Relaxed structures from a DFT study of Ga on Ta's site at the coherent twin boundary on (112) in Ta (Im-3m)

They can include metastable forms and reference structures, such as a clean host or a free molecule. Learned potentials proposed many of the starting structures, and made any amorphous part.

A guest at one site (GaTa155), relaxed in r2SCAN with the slip held:
156
Lattice="0 -9.348 0 8.5867 4.674 0 0 0 35.1495" pbc="T T T"
Ta 0.502 -7.011 0.659
Ta 3.363 -7.011 0.665
Ta 0.507 -2.337 0.655
Ta 3.366 -2.337 0.66
Ta 6.223 -2.337 0.662
Ta 6.228 2.337 0.661
Ta 2.412 -4.677 2.012
Ta 5.277 -4.678 2.016
Ta 8.14 -4.676 2.004
Ta 2.412 0.003 2.012
Ta 5.277 0.004 2.016
Ta 8.14 0.002 2.004
Ta 7.169 -2.337 3.345
Ta 1.445 -7.011 3.368
Ta 1.455 -2.337 3.358
Ta 4.312 -2.337 3.366
Ta 4.318 2.337 3.357
Ta 7.177 2.337 3.359
Ta 0.483 -4.668 4.705
Ta 3.343 -4.685 4.729
Ta 6.208 -4.678 4.715
Ta 0.483 -0.006 4.705
Ta 3.343 0.011 4.729
Ta 6.208 0.004 4.715
Ta 2.394 -2.337 6.04
Ta 8.086 -2.337 6.016
Ta 2.373 -7.011 6.082
Ta 5.249 -2.337 6.066
Ta 5.214 2.337 6.074
Ta 8.104 2.337 6.066
Ta 1.421 -4.656 7.355
Ta 4.272 -4.678 7.397
Ta 7.137 -4.691 7.36
Ta 1.421 -0.018 7.355
Ta 4.272 0.004 7.397
Ta 7.137 0.017 7.36
Ga 0.538 -7.011 8.686
Ta 3.408 -7.011 8.817
Ta 0.561 -2.337 8.766
Ta 3.411 -2.337 8.765
Ta 6.294 -2.337 8.763
Ta 6.302 2.337 8.777
Ta 2.035 -4.702 10.11
Ta 4.889 -4.671 10.126
Ta 7.745 -4.642 10.09
Ta 2.035 0.028 10.11
Ta 4.889 -0.003 10.126
Ta 7.745 -0.032 10.09
Ta 0.068 -7.011 11.474
Ta 0.016 -2.337 11.508
Ta 2.877 -2.337 11.517
Ta 5.758 -2.337 11.506
Ta 5.761 2.337 11.526
Ta 2.942 -7.011 11.579
Ta 0.974 -4.691 12.808
Ta 3.842 -4.656 12.833
Ta 6.716 -4.662 12.815
Ta 0.974 0.017 12.808
Ta 3.842 -0.018 12.833
Ta 6.716 -0.012 12.815
Ta 1.934 -7.011 14.189
Ta 1.931 -2.337 14.167
Ta 4.798 -2.337 14.18
Ta 7.668 -2.337 14.183
Ta 4.805 2.337 14.188
Ta 7.662 2.337 14.17
Ta 0.028 -4.676 15.518
Ta 2.89 -4.669 15.53
Ta 5.755 -4.669 15.524
Ta 0.028 0.002 15.518
Ta 2.89 -0.005 15.53
Ta 5.755 -0.005 15.524
Ta 0.978 -7.011 16.872
Ta 3.839 -7.011 16.878
Ta 0.969 -2.337 16.869
Ta 3.831 -2.337 16.879
Ta 6.696 -2.337 16.879
Ta 6.696 2.337 16.866
Ta 1.919 -4.672 18.226
Ta 4.782 -4.672 18.23
Ta 7.643 -4.675 18.225
Ta 1.919 -0.002 18.226
Ta 4.782 -0.002 18.23
Ta 7.643 0.001 18.225
Ta 0.005 -7.011 19.575
Ta 2.867 -7.011 19.575
Ta 0 -2.337 19.574
Ta 2.864 -2.337 19.579
Ta 5.73 -2.337 19.578
Ta 5.726 2.337 19.576
Ta 0.954 -4.673 20.925
Ta 3.816 -4.674 20.928
Ta 6.679 -4.674 20.925
Ta 0.954 -0.001 20.925
Ta 3.816 0 20.928
Ta 6.679 0 20.925
Ta 1.913 -7.011 22.274
Ta 1.913 -2.337 22.277
Ta 4.777 -2.337 22.278
Ta 7.639 -2.337 22.276
Ta 4.774 2.337 22.279
Ta 7.635 2.337 22.277
Ta 0.017 -4.673 23.631
Ta 2.879 -4.675 23.631
Ta 5.741 -4.675 23.632
Ta 0.017 -0.001 23.631
Ta 2.879 0.001 23.631
Ta 5.741 0.001 23.632
Ta 0.97 -7.011 24.938
Ta 3.831 -7.011 24.939
Ta 0.97 -2.337 24.937
Ta 3.833 -2.337 24.938
Ta 6.694 -2.337 24.938
Ta 6.694 2.337 24.939
Ta 1.83 -4.674 26.343
Ta 4.693 -4.674 26.344
Ta 7.555 -4.674 26.343
Ta 1.83 0 26.343
Ta 4.693 0 26.344
Ta 7.555 0 26.343
Ta 0.411 -7.011 27.691
Ta 3.274 -7.011 27.692
Ta 0.413 -2.337 27.691
Ta 3.276 -2.337 27.694
Ta 6.138 -2.337 27.693
Ta 6.137 2.337 27.693
Ta 2.424 -4.673 29.093
Ta 5.286 -4.674 29.095
Ta 8.149 -4.674 29.093
Ta 2.424 -0.001 29.093
Ta 5.286 0 29.095
Ta 8.149 0 29.093
Ta 1.476 -7.011 30.401
Ta 1.475 -2.337 30.402
Ta 4.338 -2.337 30.405
Ta 7.2 -2.337 30.403
Ta 4.338 2.337 30.403
Ta 7.2 2.337 30.401
Ta 0.511 -4.674 31.756
Ta 3.373 -4.674 31.759
Ta 6.235 -4.674 31.758
Ta 0.511 0 31.756
Ta 3.373 0 31.759
Ta 6.235 0 31.758
Ta 2.415 -7.011 33.109
Ta 2.414 -2.337 33.109
Ta 5.275 -2.337 33.112
Ta 8.139 -2.337 33.106
Ta 5.277 2.337 33.108
Ta 8.138 2.337 33.104
Ta 1.457 -4.675 34.456
Ta 4.319 -4.676 34.46
Ta 7.181 -4.675 34.455
Ta 1.457 0.001 34.456
Ta 4.319 0.002 34.46
Ta 7.181 0.001 34.455

A guest at one site (GaTa155), relaxed in r2SCAN with the slip held:
156
Lattice="0 -9.348 0 8.5867 4.674 0 0 0 35.1495" pbc="T T T"
Ta 0.486 -7.007 0.652
Ta 3.346 -7.012 0.66
Ta 0.486 -2.341 0.652
Ta 3.346 -2.336 0.66
Ta 6.209 -2.333 0.667
Ta 6.209 2.333 0.667
Ta 2.405 -4.674 1.999
Ta 5.26 -4.674 2.014
Ta 8.116 -4.674 1.988
Ta 2.398 0 2.019
Ta 5.274 0 2.004
Ta 8.129 0 2.021
Ta 1.454 -7 3.35
Ta 1.454 -2.348 3.35
Ta 4.316 -2.33 3.376
Ta 7.183 -2.343 3.373
Ta 4.316 2.33 3.376
Ta 7.183 2.343 3.373
Ta 0.491 0 4.631
Ta 0.512 -4.674 4.717
Ta 3.392 -4.674 4.693
Ta 6.253 -4.674 4.727
Ta 3.348 0 4.71
Ta 6.196 0 4.715
Ta 2.431 -6.977 6.034
Ta 2.431 -2.371 6.034
Ta 8.145 -2.336 6.048
Ta 8.145 2.336 6.048
Ta 5.281 -2.35 6.078
Ta 5.281 2.35 6.078
Ga 1.511 0 7.24
Ta 1.466 -4.674 7.36
Ta 4.327 -4.674 7.373
Ta 7.27 -4.674 7.419
Ta 4.346 0 7.357
Ta 7.209 0 7.365
Ta 0.6 -7.032 8.742
Ta 0.6 -2.316 8.742
Ta 3.463 -7.006 8.771
Ta 3.463 -2.342 8.771
Ta 6.328 -2.338 8.777
Ta 6.328 2.338 8.777
Ta 1.987 -4.674 10.103
Ta 4.825 -4.674 10.15
Ta 1.937 0 10.066
Ta 4.862 0 10.089
Ta 7.74 0 10.107
Ta 7.618 -4.674 10.208
Ta 2.83 -7.04 11.494
Ta 2.83 -2.308 11.494
Ta 5.697 -2.337 11.517
Ta 8.569 -2.339 11.494
Ta 5.697 2.337 11.517
Ta 8.569 2.339 11.494
Ta 0.935 -4.674 12.816
Ta 3.787 -4.674 12.83
Ta 0.951 0 12.806
Ta 3.819 0 12.801
Ta 6.673 0 12.828
Ta 6.65 -4.674 12.857
Ta 1.92 -7.014 14.167
Ta 1.92 -2.334 14.167
Ta 4.778 -2.331 14.181
Ta 7.645 -2.332 14.179
Ta 4.778 2.331 14.181
Ta 7.645 2.332 14.179
Ta 0.018 -4.674 15.527
Ta 2.882 -4.674 15.524
Ta 5.746 -4.674 15.53
Ta 0.026 0 15.521
Ta 2.888 0 15.52
Ta 5.745 0 15.535
Ta 0.984 -7.012 16.874
Ta 3.845 -7.013 16.878
Ta 0.984 -2.336 16.874
Ta 3.845 -2.335 16.878
Ta 6.71 -2.338 16.883
Ta 6.71 2.338 16.883
Ta 1.938 -4.674 18.222
Ta 4.802 -4.674 18.228
Ta 7.664 -4.674 18.232
Ta 1.937 0 18.225
Ta 4.799 0 18.232
Ta 7.661 0 18.232
Ta 0.03 -7.011 19.578
Ta 2.892 -7.011 19.576
Ta 0.03 -2.337 19.578
Ta 2.892 -2.337 19.576
Ta 5.754 -2.337 19.581
Ta 5.754 2.337 19.581
Ta 0.986 -4.674 20.927
Ta 3.848 -4.674 20.928
Ta 6.71 -4.674 20.93
Ta 0.986 0 20.928
Ta 3.849 0 20.929
Ta 6.711 0 20.931
Ta 1.945 -7.011 22.277
Ta 1.945 -2.337 22.277
Ta 4.807 -2.337 22.28
Ta 7.67 -2.337 22.281
Ta 4.807 2.337 22.28
Ta 7.67 2.337 22.281
Ta 0.047 -4.674 23.634
Ta 2.909 -4.674 23.632
Ta 5.772 -4.674 23.635
Ta 0.048 0 23.634
Ta 2.91 0 23.632
Ta 5.772 0 23.636
Ta 0.998 -7.011 24.943
Ta 3.86 -7.011 24.943
Ta 0.998 -2.337 24.943
Ta 3.86 -2.337 24.943
Ta 6.722 -2.338 24.945
Ta 6.722 2.338 24.945
Ta 1.846 -4.674 26.344
Ta 4.709 -4.674 26.345
Ta 7.572 -4.674 26.345
Ta 1.846 0 26.341
Ta 4.708 0 26.345
Ta 7.569 0 26.345
Ta 0.397 -7.011 27.693
Ta 3.259 -7.011 27.691
Ta 0.397 -2.337 27.693
Ta 3.259 -2.337 27.691
Ta 6.12 -2.337 27.694
Ta 6.12 2.337 27.694
Ta 2.397 -4.674 29.098
Ta 5.26 -4.674 29.101
Ta 8.12 -4.674 29.101
Ta 2.398 0 29.095
Ta 5.259 0 29.099
Ta 8.122 0 29.098
Ta 1.444 -7.011 30.404
Ta 1.444 -2.337 30.404
Ta 4.307 -2.336 30.406
Ta 7.169 -2.337 30.407
Ta 4.307 2.336 30.406
Ta 7.169 2.337 30.407
Ta 0.478 -4.674 31.758
Ta 3.341 -4.674 31.757
Ta 6.204 -4.674 31.763
Ta 0.48 0 31.757
Ta 3.341 0 31.76
Ta 6.202 0 31.76
Ta 2.381 -7.011 33.105
Ta 2.381 -2.337 33.105
Ta 5.242 -2.336 33.111
Ta 8.106 -2.338 33.109
Ta 5.242 2.336 33.111
Ta 8.106 2.338 33.109
Ta 1.432 -4.674 34.454
Ta 4.291 -4.674 34.458
Ta 7.151 -4.674 34.469
Ta 1.432 0 34.459
Ta 4.293 0 34.468
Ta 7.153 0 34.465

A guest at one site (GaTa155), relaxed in r2SCAN with the slip held:
156
Lattice="0 -9.348 0 8.5867 4.674 0 0 0 35.1495" pbc="T T T"
Ta 6.221 2.337 0.642
Ta 0.493 -7.011 0.653
Ta 3.351 -7.011 0.67
Ta 0.495 -2.337 0.666
Ta 3.356 -2.337 0.66
Ta 6.215 -2.337 0.67
Ta 2.401 -4.67 2.016
Ta 5.262 -4.682 2.022
Ta 8.132 -4.666 2.011
Ta 2.401 -0.004 2.016
Ta 5.262 0.008 2.022
Ta 8.132 -0.008 2.011
Ta 4.317 -2.337 3.344
Ta 7.145 2.337 3.343
Ta 1.454 -7.011 3.35
Ta 1.443 -2.337 3.366
Ta 7.184 -2.337 3.368
Ta 4.308 2.337 3.356
Ta 0.483 -4.668 4.692
Ta 3.364 -4.663 4.702
Ta 6.222 -4.668 4.709
Ta 0.483 -0.006 4.692
Ta 3.364 -0.011 4.702
Ta 6.222 -0.006 4.709
Ga 2.422 -7.011 6.081
Ta 2.388 -2.337 6.052
Ta 5.235 -2.337 6.052
Ta 8.117 -2.337 6.058
Ta 5.274 2.337 6.055
Ta 8.132 2.337 6.055
Ta 1.429 -4.655 7.347
Ta 1.429 -0.019 7.347
Ta 4.289 -4.692 7.37
Ta 7.159 -4.676 7.359
Ta 4.289 0.018 7.37
Ta 7.159 0.002 7.359
Ta 0.593 -7.011 8.759
Ta 3.465 -7.011 8.792
Ta 0.584 -2.337 8.781
Ta 3.457 -2.337 8.752
Ta 6.345 -2.337 8.767
Ta 6.307 2.337 8.76
Ta 2.02 -4.677 10.103
Ta 4.885 -4.672 10.101
Ta 7.749 -4.677 10.109
Ta 2.02 0.003 10.103
Ta 4.885 -0.002 10.101
Ta 7.749 0.003 10.109
Ta 0.016 -7.011 11.506
Ta 2.881 -7.011 11.52
Ta 0.011 -2.337 11.522
Ta 2.873 -2.337 11.505
Ta 5.739 -2.337 11.511
Ta 5.734 2.337 11.513
Ta 0.966 -4.674 12.82
Ta 3.83 -4.672 12.819
Ta 6.69 -4.671 12.824
Ta 0.966 0 12.82
Ta 3.83 -0.002 12.819
Ta 6.69 -0.003 12.824
Ta 1.932 -7.011 14.172
Ta 1.932 -2.337 14.175
Ta 4.793 -2.337 14.175
Ta 7.657 -2.337 14.176
Ta 4.792 2.337 14.176
Ta 7.652 2.337 14.176
Ta 0.023 -4.674 15.527
Ta 2.886 -4.673 15.527
Ta 5.748 -4.673 15.528
Ta 0.023 0 15.527
Ta 2.886 -0.001 15.527
Ta 5.748 -0.001 15.528
Ta 0.977 -7.011 16.875
Ta 3.837 -7.011 16.877
Ta 0.978 -2.337 16.877
Ta 3.839 -2.337 16.875
Ta 6.702 -2.337 16.877
Ta 6.7 2.337 16.877
Ta 1.925 -4.674 18.226
Ta 4.788 -4.674 18.227
Ta 7.65 -4.674 18.227
Ta 1.925 0 18.226
Ta 4.788 0 18.227
Ta 7.65 0 18.227
Ta 0.01 -7.011 19.576
Ta 2.872 -7.011 19.578
Ta 0.011 -2.337 19.577
Ta 2.873 -2.337 19.578
Ta 5.735 -2.337 19.578
Ta 5.735 2.337 19.578
Ta 0.965 -4.674 20.927
Ta 3.827 -4.674 20.928
Ta 6.689 -4.674 20.928
Ta 0.965 0 20.927
Ta 3.827 0 20.928
Ta 6.689 0 20.928
Ta 1.923 -7.011 22.278
Ta 1.923 -2.337 22.278
Ta 4.786 -2.337 22.278
Ta 7.648 -2.337 22.278
Ta 4.785 2.337 22.278
Ta 7.647 2.337 22.277
Ta 0.026 -4.674 23.633
Ta 2.889 -4.674 23.633
Ta 5.751 -4.674 23.633
Ta 0.026 0 23.633
Ta 2.889 0 23.633
Ta 5.751 0 23.633
Ta 0.977 -7.011 24.94
Ta 3.84 -7.011 24.941
Ta 0.979 -2.337 24.94
Ta 3.841 -2.337 24.941
Ta 6.702 -2.337 24.941
Ta 6.703 2.337 24.941
Ta 1.834 -4.674 26.344
Ta 4.697 -4.674 26.345
Ta 7.559 -4.674 26.344
Ta 1.834 0 26.344
Ta 4.697 0 26.345
Ta 7.559 0 26.344
Ta 0.406 -7.011 27.694
Ta 3.269 -7.011 27.694
Ta 0.407 -2.337 27.693
Ta 3.269 -2.337 27.694
Ta 6.13 -2.337 27.694
Ta 6.131 2.337 27.693
Ta 2.414 -4.674 29.097
Ta 5.276 -4.675 29.097
Ta 8.138 -4.674 29.097
Ta 2.414 0 29.097
Ta 5.276 0.001 29.097
Ta 8.138 0 29.097
Ta 1.464 -7.011 30.403
Ta 1.464 -2.337 30.405
Ta 4.326 -2.337 30.405
Ta 7.188 -2.337 30.406
Ta 4.326 2.337 30.406
Ta 7.188 2.337 30.404
Ta 0.498 -4.674 31.757
Ta 3.36 -4.674 31.759
Ta 6.222 -4.674 31.758
Ta 0.498 0 31.757
Ta 3.36 0 31.759
Ta 6.222 0 31.758
Ta 2.401 -7.011 33.115
Ta 2.404 -2.337 33.111
Ta 5.261 -2.337 33.108
Ta 8.122 -2.337 33.113
Ta 5.262 2.337 33.109
Ta 8.125 2.337 33.112
Ta 1.444 -4.674 34.461
Ta 4.306 -4.675 34.461
Ta 7.171 -4.675 34.462
Ta 1.444 0 34.461
Ta 4.306 0.001 34.461
Ta 7.171 0.001 34.462

A guest at one site (GaTa155), relaxed in r2SCAN with the slip held:
156
Lattice="0 -9.348 0 8.5867 4.674 0 0 0 35.1495" pbc="T T T"
Ta 0.488 -7.009 0.653
Ta 3.366 -6.997 0.653
Ta 3.366 -2.351 0.653
Ta 0.488 -2.339 0.653
Ta 6.222 -2.345 0.666
Ta 6.222 2.345 0.666
Ta 2.407 -4.674 2.004
Ta 5.252 -4.674 2.003
Ta 8.117 -4.674 2.007
Ga 2.411 0 2.001
Ta 5.289 0 1.998
Ta 8.153 0 2.007
Ta 7.177 -2.332 3.345
Ta 7.177 2.332 3.345
Ta 1.443 -6.998 3.353
Ta 1.443 -2.35 3.353
Ta 4.321 -2.337 3.356
Ta 4.321 2.337 3.356
Ta 0.49 -4.674 4.711
Ta 3.362 -4.674 4.688
Ta 6.247 -4.674 4.707
Ta 0.501 0 4.701
Ta 3.363 0 4.714
Ta 6.216 0 4.689
Ta 2.4 -7.01 6.042
Ta 2.4 -2.338 6.042
Ta 5.256 -2.334 6.042
Ta 8.124 -2.343 6.04
Ta 5.256 2.334 6.042
Ta 8.124 2.343 6.04
Ta 4.304 -4.674 7.35
Ta 1.451 0 7.344
Ta 1.442 -4.674 7.361
Ta 7.16 -4.674 7.37
Ta 4.307 0 7.366
Ta 7.171 0 7.351
Ta 0.585 -7.011 8.759
Ta 3.445 -7.012 8.759
Ta 0.585 -2.337 8.759
Ta 3.445 -2.336 8.759
Ta 6.307 -2.338 8.757
Ta 6.307 2.338 8.757
Ta 2.017 -4.674 10.113
Ta 4.88 -4.674 10.105
Ta 7.74 -4.674 10.11
Ta 2.014 0 10.101
Ta 4.882 0 10.113
Ta 7.742 0 10.106
Ta 0.01 -7.01 11.513
Ta 2.873 -7.013 11.513
Ta 0.01 -2.338 11.513
Ta 2.873 -2.335 11.513
Ta 5.735 -2.339 11.515
Ta 5.735 2.339 11.515
Ta 0.962 -4.674 12.822
Ta 3.824 -4.674 12.821
Ta 6.686 -4.674 12.823
Ta 0.963 0 12.819
Ta 3.825 0 12.822
Ta 6.686 0 12.819
Ta 1.927 -7.011 14.176
Ta 1.927 -2.337 14.176
Ta 4.789 -2.337 14.176
Ta 7.651 -2.337 14.176
Ta 4.789 2.337 14.176
Ta 7.651 2.337 14.176
Ta 0.023 -4.674 15.527
Ta 2.885 -4.674 15.528
Ta 5.748 -4.674 15.527
Ta 0.023 0 15.526
Ta 2.885 0 15.528
Ta 5.748 0 15.527
Ta 0.978 -7.012 16.877
Ta 3.84 -7.011 16.878
Ta 0.978 -2.336 16.877
Ta 3.84 -2.337 16.878
Ta 6.702 -2.337 16.877
Ta 6.702 2.337 16.877
Ta 1.926 -4.674 18.229
Ta 4.788 -4.674 18.228
Ta 7.651 -4.674 18.229
Ta 1.927 0 18.229
Ta 4.789 0 18.229
Ta 7.651 0 18.228
Ta 0.014 -7.011 19.58
Ta 2.876 -7.012 19.58
Ta 0.014 -2.337 19.58
Ta 2.876 -2.336 19.58
Ta 5.738 -2.337 19.58
Ta 5.738 2.337 19.58
Ta 0.968 -4.674 20.93
Ta 3.83 -4.674 20.93
Ta 6.693 -4.674 20.93
Ta 0.968 0 20.93
Ta 3.83 0 20.931
Ta 6.692 0 20.929
Ta 1.926 -7.011 22.281
Ta 1.926 -2.337 22.281
Ta 4.789 -2.337 22.28
Ta 7.651 -2.337 22.281
Ta 4.789 2.337 22.28
Ta 7.651 2.337 22.281
Ta 0.03 -4.674 23.636
Ta 2.892 -4.674 23.637
Ta 5.754 -4.674 23.635
Ta 0.029 0 23.637
Ta 2.891 0 23.636
Ta 5.754 0 23.635
Ta 0.98 -7.012 24.945
Ta 3.843 -7.011 24.944
Ta 0.98 -2.336 24.945
Ta 3.843 -2.337 24.944
Ta 6.705 -2.337 24.943
Ta 6.705 2.337 24.943
Ta 1.833 -4.674 26.349
Ta 4.695 -4.674 26.348
Ta 1.837 0 26.348
Ta 4.697 0 26.348
Ta 7.558 0 26.347
Ta 7.559 -4.674 26.351
Ta 0.405 -7.011 27.696
Ta 3.266 -7.011 27.697
Ta 0.405 -2.337 27.696
Ta 3.266 -2.337 27.697
Ta 6.129 -2.337 27.695
Ta 6.129 2.337 27.695
Ta 2.413 -4.674 29.102
Ta 5.274 -4.674 29.098
Ta 8.135 -4.674 29.106
Ta 2.411 0 29.104
Ta 5.273 0 29.101
Ta 8.136 0 29.103
Ta 1.46 -7.011 30.411
Ta 1.46 -2.337 30.411
Ta 4.322 -2.336 30.409
Ta 7.187 -2.337 30.411
Ta 4.322 2.336 30.409
Ta 7.187 2.337 30.411
Ta 6.224 0 31.747
Ta 0.495 -4.674 31.769
Ta 3.356 -4.674 31.764
Ta 6.215 -4.674 31.768
Ta 0.492 0 31.756
Ta 3.353 0 31.773
Ta 2.394 -7.007 33.119
Ta 2.394 -2.341 33.119
Ta 5.256 -2.33 33.124
Ta 8.125 -2.342 33.117
Ta 5.256 2.33 33.124
Ta 8.125 2.342 33.117
Ta 4.312 -4.674 34.447
Ta 1.442 0 34.445
Ta 1.44 -4.674 34.472
Ta 7.176 -4.674 34.466
Ta 4.304 0 34.459
Ta 7.136 0 34.451

A guest at one site (GaTa155), relaxed in r2SCAN with the slip held:
156
Lattice="0 -9.348 0 8.5867 4.674 0 0 0 35.1495" pbc="T T T"
Ga 0.495 -7.011 0.655
Ta 3.375 -7.011 0.654
Ta 0.495 -2.337 0.655
Ta 3.34 -2.337 0.652
Ta 6.203 -2.337 0.656
Ta 6.238 2.337 0.657
Ta 2.416 -4.669 2.002
Ta 5.269 -4.681 1.993
Ta 8.125 -4.688 2.008
Ta 2.416 -0.005 2.002
Ta 5.269 0.007 1.993
Ta 8.125 0.014 2.008
Ta 1.461 -2.337 3.338
Ta 7.185 -2.337 3.346
Ta 4.313 2.337 3.344
Ta 1.458 -7.011 3.359
Ta 4.347 -2.337 3.357
Ta 7.174 2.337 3.363
Ta 0.505 -4.671 4.69
Ta 3.361 -4.677 4.689
Ta 6.229 -4.667 4.684
Ta 0.505 -0.003 4.69
Ta 3.361 0.003 4.689
Ta 6.229 -0.007 4.684
Ta 2.395 -2.337 6.044
Ta 8.125 -2.337 6.039
Ta 5.263 2.337 6.044
Ta 2.401 -7.011 6.056
Ta 5.253 -2.337 6.062
Ta 8.122 2.337 6.052
Ta 1.446 -4.673 7.357
Ta 4.307 -4.673 7.355
Ta 7.172 -4.672 7.355
Ta 1.446 -0.001 7.357
Ta 4.307 -0.001 7.355
Ta 7.172 -0.002 7.355
Ta 0.588 -7.011 8.756
Ta 3.453 -7.011 8.758
Ta 0.586 -2.337 8.76
Ta 3.449 -2.337 8.757
Ta 6.312 -2.337 8.759
Ta 6.314 2.337 8.763
Ta 2.018 -4.674 10.113
Ta 4.88 -4.674 10.11
Ta 7.742 -4.673 10.11
Ta 2.018 0 10.113
Ta 4.88 0 10.11
Ta 7.742 -0.001 10.11
Ta 0.012 -7.011 11.512
Ta 2.873 -7.011 11.514
Ta 0.01 -2.337 11.513
Ta 2.873 -2.337 11.514
Ta 5.736 -2.337 11.514
Ta 5.735 2.337 11.512
Ta 0.961 -4.675 12.822
Ta 3.823 -4.673 12.821
Ta 6.686 -4.674 12.822
Ta 0.961 0.001 12.822
Ta 3.823 -0.001 12.821
Ta 6.686 0 12.822
Ta 1.927 -7.011 14.177
Ta 1.927 -2.337 14.177
Ta 4.789 -2.337 14.178
Ta 7.651 -2.337 14.177
Ta 4.789 2.337 14.177
Ta 7.651 2.337 14.177
Ta 0.023 -4.674 15.528
Ta 2.885 -4.674 15.528
Ta 5.747 -4.674 15.528
Ta 0.023 0 15.528
Ta 2.885 0 15.528
Ta 5.747 0 15.528
Ta 0.978 -7.011 16.878
Ta 3.84 -7.011 16.878
Ta 0.977 -2.337 16.878
Ta 3.84 -2.337 16.879
Ta 6.702 -2.337 16.878
Ta 6.702 2.337 16.877
Ta 1.926 -4.674 18.23
Ta 4.789 -4.674 18.229
Ta 7.651 -4.674 18.229
Ta 1.926 0 18.23
Ta 4.789 0 18.229
Ta 7.651 0 18.229
Ta 0.013 -7.011 19.581
Ta 2.876 -7.011 19.581
Ta 0.014 -2.337 19.58
Ta 2.876 -2.337 19.581
Ta 5.738 -2.337 19.581
Ta 5.737 2.337 19.58
Ta 0.968 -4.674 20.931
Ta 3.831 -4.674 20.931
Ta 6.693 -4.674 20.93
Ta 0.968 0 20.931
Ta 3.831 0 20.931
Ta 6.693 0 20.93
Ta 1.926 -7.011 22.282
Ta 1.926 -2.337 22.282
Ta 4.789 -2.337 22.282
Ta 7.651 -2.337 22.282
Ta 4.789 2.337 22.281
Ta 7.651 2.337 22.282
Ta 0.029 -4.675 23.637
Ta 2.892 -4.674 23.637
Ta 5.754 -4.675 23.638
Ta 0.029 0.001 23.637
Ta 2.892 0 23.637
Ta 5.754 0.001 23.638
Ta 0.979 -7.011 24.947
Ta 3.842 -7.011 24.945
Ta 0.981 -2.337 24.946
Ta 3.843 -2.337 24.946
Ta 6.704 -2.337 24.945
Ta 6.705 2.337 24.945
Ta 1.836 -4.674 26.349
Ta 4.697 -4.674 26.349
Ta 7.56 -4.674 26.346
Ta 1.836 0.001 26.349
Ta 4.697 0 26.349
Ta 7.56 0 26.346
Ta 0.403 -7.011 27.703
Ta 3.265 -7.011 27.699
Ta 0.405 -2.337 27.698
Ta 3.264 -2.337 27.696
Ta 6.125 -2.337 27.701
Ta 6.128 2.337 27.702
Ta 2.406 -4.676 29.103
Ta 5.271 -4.675 29.104
Ta 8.132 -4.675 29.101
Ta 2.406 0.002 29.103
Ta 5.271 0.001 29.104
Ta 8.132 0.001 29.101
Ta 1.453 -7.011 30.42
Ta 1.455 -2.337 30.407
Ta 4.314 -2.337 30.414
Ta 7.176 -2.337 30.403
Ta 4.324 2.337 30.397
Ta 7.182 2.337 30.415
Ta 0.486 -4.671 31.769
Ta 3.349 -4.681 31.774
Ta 6.216 -4.671 31.769
Ta 0.486 -0.003 31.769
Ta 3.349 0.007 31.774
Ta 6.216 -0.003 31.769
Ta 2.393 -7.011 33.113
Ta 2.403 -2.337 33.095
Ta 5.264 -2.337 33.115
Ta 8.119 -2.337 33.1
Ta 5.23 2.337 33.102
Ta 8.117 2.337 33.12
Ta 1.452 -4.66 34.451
Ta 4.308 -4.667 34.465
Ta 7.162 -4.679 34.457
Ta 1.452 -0.014 34.451
Ta 4.308 -0.007 34.465
Ta 7.162 0.005 34.457
